Relaxed structures: Fm-3m CeO2(110) on P2/c InTaO4(110)

2 cells of CeO2(110) on 1 of InTaO4(110), with [001] along [001]; the film is strained by −1.5% and −5.0% in the plane and +3.0% along its normal. The learned potential PET-MAD placed the film on the substrate, for up to three pairs of terminations. DFT then relaxed up to 6 Å on each side of the interface, with the rest of the substrate held and the rest of the film rigid, and the same atoms of each slab alone.

The interface (20 Ce, 10 In, 80 O and 10 Ta atoms), relaxed in r2SCAN+rVV10:
120
Lattice="5.1621 0 0 -0.1122 7.5374 0 0 0 50.4" pbc="T T F"
O 1.35 1.103 6.602
O 1.809 4.595 6.66
In 1.598 6.629 7.241
Ta 1.328 2.865 7.324
O 4.77 3.23 7.744
O 3.45 7.229 7.872
O 2.208 2.599 8.95
O 0.575 6.267 9.048
Ta 4.053 7.185 9.607
In 4.051 3.436 9.671
O 4.887 1.384 9.854
O 3.115 5.309 9.88
O 2.501 0.034 10.653
O 0.684 3.963 10.72
In 1.487 1.865 10.932
Ta 1.463 5.675 10.914
O 4.991 6.632 11.452
O 3.254 2.865 11.617
O 2.209 5.548 12.645
O 0.518 1.784 12.802
Ta 4.04 2.767 13.335
In 3.984 6.556 13.318
O 4.79 4.492 13.527
O 3.099 0.878 13.56
O 2.4 3.117 14.397
O 0.596 7.04 14.429
Ta 1.459 1.229 14.621
In 1.403 4.977 14.638
O 4.981 2.212 15.154
O 3.177 5.985 15.312
O 2.209 1.113 16.354
O 0.406 4.886 16.512
In 3.984 2.121 17.027
Ta 3.928 5.87 17.044
O 4.79 0.058 17.236
O 2.987 3.981 17.269
O 0.596 2.606 18.139
O 2.287 6.22 18.106
In 1.403 0.543 18.348
Ta 1.347 4.332 18.331
O 4.868 5.315 18.863
O 3.177 1.551 19.021
O 2.106 4.21 20.06
O 0.405 0.449 20.212
Ta 3.938 1.448 20.747
In 3.874 5.227 20.738
O 4.689 3.167 20.943
O 2.88 7.086 20.992
O 2.309 1.777 21.833
O 0.49 5.697 21.831
Ta 1.229 7.417 22.037
In 1.322 3.639 22.055
O 4.887 0.909 22.553
O 3.073 4.692 22.736
O 1.871 7.296 23.803
O 0.398 3.554 23.943
In 3.797 0.748 24.348
Ta 3.936 4.475 24.415
O 3.08 2.693 24.612
O 4.494 6.324 24.555
O 2.571 4.806 25.887
O -0.011 1.006 26.006
Ce 1.339 2.741 26.074
Ce 1.109 6.543 26.067
O 2.55 0.733 26.273
O -0.064 4.502 26.256
O 2.537 2.811 28.027
O -0.082 6.575 28.028
Ce 3.858 0.865 28.106
Ce 3.818 4.638 28.131
O 2.468 6.429 28.149
O -0.017 2.697 28.171
O 5.144 0.825 30.106
O 2.583 0.887 30.053
Ce 1.245 2.74 30.078
O 2.531 4.606 30.111
O 5.09 4.651 30.062
Ce 1.211 6.514 30.077
Ce 3.864 0.858 32.062
O -0.025 2.745 32.063
O 2.535 2.738 32.062
Ce 3.808 4.626 32.062
O -0.081 6.514 32.063
O 2.479 6.506 32.062
O 2.584 0.861 34.038
O 5.144 0.853 34.037
Ce 1.255 2.742 34.037
O 2.528 4.63 34.038
O 5.088 4.622 34.037
Ce 1.199 6.511 34.037
Ce 3.864 0.858 36.012
O -0.025 2.745 36.013
O 2.535 2.738 36.012
Ce 3.808 4.626 36.012
O -0.081 6.514 36.013
O 2.479 6.506 36.012
O 2.584 0.861 37.988
O 5.144 0.853 37.987
Ce 1.255 2.742 37.987
O 2.528 4.63 37.988
O 5.088 4.622 37.987
Ce 1.199 6.511 37.987
Ce 3.864 0.859 39.92
Ce 3.808 4.628 39.92
O -0.026 2.744 39.952
O 2.535 2.738 39.951
O -0.082 6.512 39.952
O 2.479 6.506 39.951
O 5.134 0.848 41.92
O 2.589 0.863 41.923
O 2.533 4.632 41.923
O 5.078 4.617 41.92
Ce 1.254 2.742 42.001
Ce 1.198 6.51 42.001
Ce 3.864 0.858 43.753
Ce 3.808 4.626 43.753
O 2.578 2.743 43.855
O 5.1 2.732 43.851
O 2.522 6.512 43.855
O 5.044 6.501 43.851

The strained slab of Fm-3m CeO2(110) alone (20 Ce and 40 O atoms), relaxed in r2SCAN+rVV10:
60
Lattice="5.1621 0 0 -0.1122 7.5374 0 0 0 30.72" pbc="T T F"
O 0.041 0.864 6.494
O 2.56 0.855 6.493
O -0.015 4.633 6.494
O 2.504 4.624 6.493
Ce 1.272 2.745 6.603
Ce 1.216 6.513 6.603
Ce 3.881 0.86 8.376
O 2.544 2.736 8.44
O -0.001 2.752 8.44
Ce 3.825 4.629 8.376
O -0.057 6.521 8.44
O 2.488 6.505 8.44
O -0.002 0.857 10.419
O 2.6 0.864 10.419
Ce 1.271 2.744 10.438
O -0.058 4.625 10.419
O 2.544 4.633 10.419
Ce 1.215 6.513 10.438
Ce 3.88 0.861 12.396
O -0.009 2.748 12.397
O 2.551 2.741 12.396
Ce 3.824 4.629 12.396
O -0.065 6.517 12.397
O 2.495 6.509 12.396
O -0.002 0.856 14.371
O 2.6 0.864 14.372
Ce 1.271 2.745 14.371
O -0.058 4.625 14.371
O 2.544 4.633 14.372
Ce 1.215 6.514 14.371
Ce 3.88 0.861 16.346
O -0.009 2.748 16.347
O 2.551 2.741 16.346
Ce 3.824 4.629 16.346
O -0.065 6.517 16.347
O 2.495 6.509 16.346
O -0.002 0.856 18.321
O 2.6 0.864 18.322
Ce 1.271 2.745 18.321
O -0.058 4.625 18.321
O 2.544 4.633 18.322
Ce 1.215 6.514 18.321
Ce 3.881 0.862 20.254
O -0.009 2.747 20.286
O 2.551 2.74 20.285
Ce 3.824 4.631 20.254
O -0.066 6.515 20.286
O 2.495 6.509 20.285
O -0.011 0.851 22.254
O 2.606 0.866 22.257
Ce 1.27 2.745 22.335
O -0.067 4.62 22.254
O 2.55 4.635 22.257
Ce 1.214 6.513 22.335
Ce 3.881 0.86 24.087
Ce 3.825 4.629 24.087
O 2.595 2.746 24.189
O 5.117 2.735 24.185
O 2.539 6.515 24.189
O 5.06 6.504 24.185
